Relaxed point defects in ZnGa2Se4 (I-4)

Each is one defect in a periodic cell, named by the atoms that it adds and removes. Nearby atoms may have rearranged, and its site needn't be the most stable one. Unless it was free, the lattice is the bulk crystal's, which may come from another functional.

One Zn vacancy (Ga16Se32Zn7, charge -2), relaxed in r2SCAN+rVV10:
55
Lattice="-11.055 0 0 0 -11.055 0 -5.5275 -5.5275 10.8678" pbc="T T T"
Ga -8.324 -8.346 0.059
Ga -2.727 -2.717 0.058
Se -9.657 -9.768 1.366
Se -4.045 -9.725 1.442
Se -6.995 -6.849 1.441
Se -1.481 -6.849 1.435
Se -9.564 -4.206 1.441
Se -4.051 -4.217 1.447
Se -6.998 -1.335 1.434
Se -1.396 -1.287 1.355
Ga -10.991 -8.308 2.629
Ga -11.121 -2.747 2.622
Ga -5.528 -8.3 2.687
Ga -5.522 -2.76 2.684
Se -9.654 -12.375 3.964
Se -4.093 -12.347 3.981
Se -6.965 -9.757 3.985
Se -12.463 -9.727 3.973
Se -9.63 -6.812 3.987
Se -4.111 -6.838 4
Se -12.477 -4.24 3.986
Se -6.946 -4.214 3.999
Zn -8.32 -13.813 5.43
Ga -11.053 -11.052 5.406
Ga -5.528 -11.055 5.438
Zn -13.793 -8.286 5.439
Zn -8.284 -8.264 5.426
Ga -11.055 -5.53 5.443
Zn -2.769 -2.787 5.418
Ga -5.531 -5.53 5.458
Se -12.352 -12.489 6.86
Se -6.812 -12.517 6.885
Se -9.747 -9.628 6.864
Se -4.234 -9.606 6.884
Se -12.334 -6.968 6.896
Se -6.831 -6.955 6.901
Se -9.764 -4.096 6.888
Se -4.214 -4.108 6.889
Ga -13.82 -11.057 8.153
Ga -8.287 -11.069 8.153
Ga -13.842 -5.584 8.218
Ga -8.264 -5.476 8.224
Se -12.384 -15.101 9.426
Se -15.233 -12.522 9.429
Se -9.722 -12.519 9.43
Se -12.393 -9.59 9.424
Se -6.879 -9.593 9.424
Se -9.723 -7.014 9.425
Se -6.811 -15.218 9.521
Se -15.296 -6.892 9.513
Ga -8.229 -13.861 10.808
Ga -13.882 -8.248 10.806
Zn -16.577 -11.053 10.866
Zn -11.055 -11.051 10.865
Zn -11.049 -5.529 10.858

Ga in place of one Se atom (Ga17Se31Zn8, charge +5), loosely relaxed in r2SCAN+rVV10:
56
Lattice="-11.055 0 0 0 -11.055 0 -5.5275 -5.5275 10.8678" pbc="T T T"
Ga -2.728 -8.389 0.022
Zn -5.628 -10.942 0.1
Zn -5.332 -5.673 0.094
Ga -2.676 -2.952 0.092
Ga -8.367 -2.677 0.101
Se -9.522 -9.786 1.411
Se -6.972 -6.863 1.418
Se -1.453 -6.871 1.404
Se -1.462 -1.367 1.404
Se -4.007 -9.804 1.477
Se -9.506 -4.273 1.46
Se -4 -4.283 1.523
Se -6.978 -1.333 1.483
Ga -10.999 -8.321 2.589
Ga -11.033 -2.825 2.634
Ga -5.507 -8.329 2.667
Ga -5.495 -2.789 2.736
Se -9.601 -12.351 3.899
Se -6.979 -9.812 3.927
Se -12.515 -9.709 3.894
Se -9.616 -6.82 3.897
Se -4.079 -6.827 3.925
Se -12.481 -4.266 3.932
Se -4.048 -12.353 3.962
Se -6.947 -4.264 3.968
Ga -11.42 -11.405 5.029
Zn -7.914 -7.958 5.075
Zn -2.924 -8.418 5.313
Ga -10.927 -5.438 5.308
Ga -5.5 -11.058 5.378
Ga -5.47 -5.521 5.401
Zn -8.314 -2.799 5.371
Zn -2.759 -2.819 5.389
Se -12.478 -6.877 6.711
Se -6.758 -12.58 6.782
Se -12.265 -12.556 6.885
Se -4.278 -9.611 6.886
Se -6.734 -7.008 6.891
Se -9.789 -4.061 6.875
Se -4.244 -4.057 6.865
Ga -13.891 -11.156 7.977
Ga -8.184 -5.441 7.97
Ga -13.916 -5.423 8.239
Ga -11.335 -7.98 8.415
Ga -7.865 -11.444 8.49
Se -12.342 -15.093 9.374
Se -6.824 -15.148 9.397
Se -15.225 -12.55 9.381
Se -9.694 -12.609 9.375
Se -6.777 -9.569 9.365
Se -15.249 -7.047 9.375
Se -12.421 -9.731 9.517
Se -9.593 -6.909 9.518
Ga -13.794 -13.827 10.849
Zn -16.556 -5.56 10.845
Zn -16.497 -11.091 10.865

Ga in place of one Se atom (Ga17Se31Zn8, charge +4, atomic moments summing to 0.6 μB), relaxed in r2SCAN+rVV10:
56
Lattice="-11.055 0 0 0 -11.055 0 -5.5275 -5.5275 10.8678" pbc="T T T"
Ga -2.737 -8.38 0.027
Zn -10.975 -5.551 0.006
Ga -8.305 -2.684 0.04
Zn -5.623 -10.993 0.051
Zn -5.408 -5.616 0.075
Ga -2.716 -2.87 0.07
Se -9.535 -9.78 1.421
Se -6.986 -6.865 1.432
Se -1.461 -6.863 1.41
Se -9.495 -4.238 1.436
Se -1.459 -1.342 1.417
Se -4.031 -9.808 1.461
Se -4.013 -4.255 1.502
Se -6.986 -1.327 1.483
Ga -11.012 -8.314 2.604
Ga -11.027 -2.805 2.635
Ga -5.517 -8.328 2.67
Ga -5.505 -2.784 2.736
Se -9.606 -12.335 3.927
Se -12.538 -9.699 3.908
Se -9.637 -6.811 3.916
Se -4.103 -6.82 3.93
Se -12.481 -4.239 3.932
Se -4.067 -12.347 3.977
Se -6.983 -9.805 3.95
Se -6.961 -4.251 3.979
Ga -11.415 -11.368 5.071
Zn -7.959 -7.97 5.115
Ga -10.99 -5.458 5.344
Ga -5.497 -11.04 5.405
Zn -2.892 -8.344 5.355
Ga -5.491 -5.516 5.411
Zn -8.325 -2.797 5.393
Zn -2.765 -2.807 5.399
Se -12.435 -6.907 6.744
Se -6.779 -12.553 6.803
Se -12.282 -12.547 6.9
Se -4.252 -9.611 6.897
Se -6.753 -6.996 6.906
Se -9.783 -4.082 6.881
Se -4.207 -4.098 6.873
Ga -10.898 -8.442 7.938
Ga -13.864 -11.127 8.055
Ga -8.229 -5.481 8.052
Ga -13.851 -5.479 8.231
Ga -7.902 -11.406 8.497
Se -12.351 -15.084 9.386
Se -6.833 -15.134 9.401
Se -15.246 -12.551 9.389
Se -9.711 -12.586 9.4
Se -6.794 -9.553 9.387
Se -15.244 -7.036 9.382
Se -12.395 -9.699 9.476
Se -9.657 -6.947 9.486
Zn -16.559 -5.552 10.841
Ga -13.809 -13.822 10.855

Ga in place of one Se atom (Ga17Se31Zn8, charge -2, atomic moments summing to 0.5 μB), loosely relaxed in r2SCAN+rVV10:
56
Lattice="-11.055 0 0 0 -11.055 0 -5.5275 -5.5275 10.8678" pbc="T T T"
Ga -8.277 -8.323 0.019
Ga -2.794 -8.313 0.034
Ga -2.693 -2.797 0.017
Zn -11.029 -0.039 0.012
Zn -11.05 -5.53 0.052
Se -7.013 -1.331 1.423
Se -9.576 -9.753 1.475
Se -4.075 -9.782 1.476
Se -6.985 -6.876 1.469
Se -1.472 -6.88 1.461
Se -9.537 -4.216 1.472
Se -4.063 -4.2 1.455
Se -1.45 -1.345 1.484
Ga -11.078 -8.321 2.747
Ga -5.546 -2.757 2.7
Ga -5.528 -8.324 2.757
Ga -11.012 -2.775 2.758
Se -12.564 -9.803 3.893
Se -9.622 -6.738 3.856
Se -9.682 -12.339 4.047
Se -4.151 -12.331 3.989
Se -4.086 -6.82 4.008
Se -12.499 -4.247 3.999
Se -6.975 -4.2 3.998
Se -7.003 -9.689 4.063
Zn -13.778 -8.343 5.4
Ga -11.035 -5.574 5.409
Ga -5.506 -5.468 5.429
Zn -2.799 -2.752 5.408
Zn -8.283 -13.741 5.462
Ga -5.603 -11.065 5.476
Zn -8.384 -8.148 5.513
Ga -11.069 -10.896 5.596
Se -12.399 -12.564 6.869
Se -4.212 -9.648 6.88
Ga -9.916 -9.269 6.911
Se -12.253 -7.073 6.891
Se -6.732 -6.917 6.874
Se -9.738 -4.132 6.868
Se -4.262 -4.031 6.887
Se -6.858 -12.454 6.962
Ga -13.817 -11.126 8.134
Ga -8.502 -10.845 8.083
Ga -13.795 -5.541 8.074
Ga -8.24 -5.537 8.141
Se -12.379 -15.13 9.42
Se -12.372 -9.636 9.408
Se -15.234 -7.006 9.401
Se -9.665 -7.006 9.441
Se -6.852 -15.129 9.47
Se -9.707 -12.566 9.457
Se -15.255 -12.535 9.474
Se -6.809 -9.613 9.483
Ga -13.82 -8.318 10.842
Zn -11.052 -5.541 10.849
Zn -11.025 -11.113 10.864
